Relaxed surfaces of NiTi6N4 (Cmcm)

Miller indices refer to the conventional cell with roughly a = 3.0 Å, b = 10.2 Å, c = 15.8 Å. A slab's termination, or an adsorbate's site, needn't be the most stable one. Unless it was free, the lattice is the bulk crystal's, which may come from another functional.

A (013) slab (40 N, 10 Ni and 60 Ti atoms), relaxed in r2SCAN:
110
Lattice="3.0153 0 0 0 34.2103 0 0 0 26.2795" pbc="T T F"
N 0 5.5 7.523
N 1.508 2.564 7.65
Ti 0 3.653 8.023
Ni 0 33.686 8.029
Ti 1.508 16.821 8.122
Ti 1.508 20.384 8.185
Ti 1.508 6.318 8.339
N 0 21.729 8.289
Ti 0 9.078 8.424
Ti 1.508 11.685 8.406
Ti 0 14.336 8.385
N 0 24.671 8.545
Ti 1.508 23.189 8.642
N 0 27.615 8.734
Ti 1.508 26.123 8.781
N 0 30.551 8.798
Ti 1.508 1.182 8.941
Ni 0 18.48 8.862
Ti 1.508 29.067 8.936
Ti 1.508 31.921 8.947
N 1.508 15.253 9.432
N 1.508 9.958 9.515
N 0 12.591 9.46
N 0 7.36 9.595
Ni 1.508 4.072 10.229
Ti 0 21.2 10.428
Ti 1.508 8.216 10.651
Ti 0 10.88 10.721
Ti 1.508 13.531 10.659
Ti 0 16.108 10.68
Ti 0 24.65 10.655
Ti 1.508 18.761 10.821
N 1.508 26.061 10.797
Ti 0 27.509 10.888
N 1.508 29.048 10.907
N 1.508 0.874 11.033
Ti 0 30.577 10.986
N 1.508 32.085 10.958
Ti 0 33.625 11.034
Ti 0 2.306 11.132
Ti 0 5.763 11.076
Ni 1.508 22.842 11.372
N 1.508 11.796 11.936
N 0 14.456 11.92
N 1.508 17.059 11.909
N 0 19.717 11.897
Ni 0 8.628 12.573
Ti 1.508 25.651 12.872
Ti 1.508 29.145 12.947
Ti 0 12.739 12.975
Ti 1.508 32.031 13.039
Ti 1.508 0.872 13.14
Ti 0 17.977 13.14
Ti 1.508 20.546 13.127
N 0 30.554 13.122
N 0 33.562 13.103
N 0 2.393 13.177
Ti 1.508 3.923 13.24
N 0 5.401 13.158
Ti 1.508 15.409 13.153
Ti 1.508 6.809 13.332
Ti 0 23.216 13.305
Ti 1.508 10.304 13.407
Ni 0 27.327 13.707
N 1.508 24.158 14.343
N 0 16.238 14.382
N 1.508 18.896 14.37
N 0 21.499 14.359
Ni 1.508 13.112 14.907
Ti 0 33.649 15.148
N 1.508 0.87 15.247
Ti 0 2.33 15.246
Ti 0 30.192 15.203
N 1.508 3.87 15.321
Ti 0 5.378 15.294
N 1.508 6.906 15.372
Ti 0 8.446 15.392
N 1.508 9.894 15.482
Ti 1.508 17.194 15.458
Ti 0 11.305 15.624
Ti 0 19.847 15.6
Ti 1.508 22.423 15.62
Ti 0 25.074 15.558
Ti 1.508 27.739 15.629
Ti 0 14.754 15.852
Ni 1.508 31.882 16.05
N 0 28.595 16.684
N 1.508 20.702 16.847
N 0 23.363 16.819
N 1.508 25.997 16.765
Ti 1.508 0.562 17.339
Ti 1.508 4.034 17.332
Ti 1.508 6.887 17.344
Ni 0 17.474 17.417
N 0 5.404 17.481
N 0 8.34 17.546
Ti 1.508 9.832 17.499
Ti 1.508 12.766 17.637
N 0 11.284 17.735
Ti 0 21.619 17.894
Ti 1.508 24.27 17.873
Ti 0 26.876 17.856
Ti 1.508 29.637 17.94
N 0 14.226 17.991
Ti 1.508 15.571 18.094
Ti 1.508 19.133 18.158
Ni 0 2.269 18.25
Ti 0 32.302 18.256
N 1.508 33.39 18.63
N 0 30.454 18.757

A (027) slab (40 N, 10 Ni and 60 Ti atoms), relaxed in r2SCAN with the first 44 atoms held:
110
Lattice="3.0153 0 0 1.5077 38.7746 0 0 0 25.7447" pbc="T T F"
Ti 3.015 23.746 11.013
Ti 1.508 21.08 11.088
Ni 3.015 27.868 11.167
Ti 3.015 18.505 11.314
Ni 3.015 9.142 11.46
Ti 1.508 15.929 11.54
Ti 3.015 13.263 11.614
N 1.508 24.765 12
Ti 1.508 10.867 12.227
N 3.015 22.12 12.229
Ti 1.508 1.43 12.341
N 3.015 2.954 12.327
Ti 1.508 4.498 12.334
N 3.015 5.977 12.266
Ti 3.015 34.243 12.322
Ti 3.015 37.137 12.349
Ti 1.508 7.392 12.361
N 1.508 35.658 12.416
N 1.508 38.681 12.355
N 1.508 19.516 12.454
Ti 3.015 30.769 12.456
N 3.015 16.871 12.683
Ti 3.015 25.706 13.143
Ti 1.508 28.372 13.068
Ni 1.508 32.494 13.222
Ti 1.508 23.131 13.369
Ni 1.508 13.768 13.516
Ti 3.015 20.555 13.595
Ti 1.508 17.889 13.67
N 3.015 29.391 14.055
N 1.508 10.603 14.322
Ti 3.015 15.493 14.282
N 1.508 26.746 14.284
Ti 3.015 0.095 14.377
Ti 3.015 2.989 14.404
N 1.508 4.533 14.41
Ti 3.015 6.057 14.396
N 1.508 7.58 14.383
Ti 3.015 9.124 14.389
Ti 3.015 12.019 14.416
N 1.508 1.51 14.471
N 3.015 24.142 14.509
Ti 1.508 35.395 14.511
N 1.508 21.497 14.738
Ni 1.508 38.742 7.529
N 1.508 35.448 8.133
Ti 1.508 1.651 8.231
Ti 3.015 25.17 8.241
N 1.508 26.522 8.229
N 1.508 29.501 8.227
N 1.508 32.482 8.22
Ti 3.015 36.837 8.238
Ti 3.015 33.964 8.335
Ti 3.015 28.017 8.447
Ti 3.015 30.977 8.358
Ti 3.015 21.606 8.485
N 1.508 10.385 8.657
N 3.015 7.482 8.867
Ti 1.508 19.154 8.962
Ni 1.508 23.32 9.078
Ni 1.508 4.326 9.203
Ti 1.508 8.57 9.247
Ti 3.015 16.532 9.155
Ti 1.508 13.968 9.337
Ti 3.015 11.233 9.438
N 3.015 20.139 9.922
N 1.508 17.508 10.149
N 1.508 1.352 10.231
Ti 3.015 6.116 10.154
N 3.015 37.098 10.244
Ti 3.015 2.799 10.311
Ti 1.508 29.631 10.329
N 3.015 34.048 10.3
Ti 1.508 35.59 10.313
Ti 1.508 38.634 10.269
N 3.015 14.91 10.381
Ti 1.508 26.145 10.403
N 3.015 31.049 10.369
Ti 1.508 32.502 10.363
N 1.508 12.342 10.626
Ti 3.015 32.999 15.107
Ti 1.508 30.362 15.207
Ni 3.015 37.119 15.329
Ti 3.015 27.773 15.425
Ni 3.015 18.332 15.596
Ti 1.508 25.225 15.638
Ti 3.015 22.52 15.696
N 1.508 33.921 16.101
Ti 1.508 20.056 16.191
Ti 1.508 13.631 16.269
Ti 1.508 4.792 16.439
Ti 1.508 7.662 16.372
Ti 1.508 10.662 16.355
Ti 1.508 16.485 16.44
N 3.015 31.355 16.364
N 3.015 9.149 16.499
N 3.015 12.145 16.502
N 3.015 15.133 16.465
Ti 1.508 1.312 16.556
N 3.015 6.178 16.559
N 1.508 28.758 16.574
N 3.015 26.104 16.83
Ti 3.015 35.017 17.305
Ni 3.015 3.054 17.386
Ti 1.508 32.295 17.396
Ti 1.508 37.666 17.537
Ti 3.015 29.706 17.593
Ti 1.508 27.104 17.716
N 3.015 38.758 17.894
N 1.508 35.845 18.108
